Relaxed crystal structures

Zr2Cu (C2/m), relaxed in r2SCAN:
{"group": "C2/m", "cell": {"a": 10.624, "b": 3.262, "c": 8.148, "beta": 124.13}, "sites": [["Zr", "4i", 0.0744, 0, 0.3406], ["Zr", "4i", 0.3405, 0, 0.9395], ["Cu", "4i", 0.3661, 0, 0.3498]]}

Zr2Cu (I4/mcm), relaxed in PBE:
{"group": "I4/mcm", "cell": {"a": 6.751, "c": 5.047}, "sites": [["Zr", "8h", 0.1573, 0.6573, 0], ["Cu", "4a", 0, 0, 0.25]]}

Zr2Cu (Fddd), relaxed in r2SCAN:
{"group": "Fddd", "origin": 2, "cell": {"a": 5.377, "b": 8.655, "c": 19.677}, "sites": [["Zr", "16g", 0.125, 0.125, 0.0491], ["Zr", "16f", 0.125, 0.4561, 0.125], ["Cu", "16g", 0.125, 0.125, 0.5005]]}

Zr2Cu (P-62m), relaxed in r2SCAN:
{"group": "P-62m", "cell": {"a": 7.801, "c": 3.301}, "sites": [["Zr", "3f", 0.2648, 0, 0], ["Zr", "3g", 0.596, 0, 0.5], ["Cu", "1b", 0, 0, 0.5], ["Cu", "2c", "1/3", "2/3", 0]]}

Zr2Cu (P6222), relaxed in r2SCAN:
{"group": "P6_222", "cell": {"a": 5.181, "c": 14.79}, "sites": [["Zr", "6f", 0.5, 0, 0.1015], ["Zr", "6i", 0.1685, 0.337, 0], ["Cu", "3b", 0, 0, 0.5], ["Cu", "3d", 0.5, 0, 0.5]]}

Zr2Cu (P63/mmc), relaxed in r2SCAN:
{"group": "P6_3/mmc", "cell": {"a": 4.666, "c": 6.138}, "sites": [["Zr", "2a", 0, 0, 0], ["Zr", "2d", "1/3", "2/3", 0.75], ["Cu", "2c", "1/3", "2/3", 0.25]]}

Zr2Cu (Cmce), relaxed in r2SCAN:
{"group": "Cmce", "cell": {"a": 11.83, "b": 6.916, "c": 5.912}, "sites": [["Zr", "8e", 0.25, 0.1686, 0.25], ["Zr", "8f", 0, 0.3329, 0.1476], ["Cu", "8d", 0.1053, 0, 0]]}

Mg2Cu (Cmce), no spin, relaxed in r2SCAN:
{"group": "Cmce", "cell": {"a": 11.767, "b": 6.278, "c": 6.28}, "sites": [["Mg", "8e", 0.25, 0.2184, 0.25], ["Mg", "8f", 0, 0.3242, 0.1777], ["Cu", "8d", 0.1091, 0, 0]]}
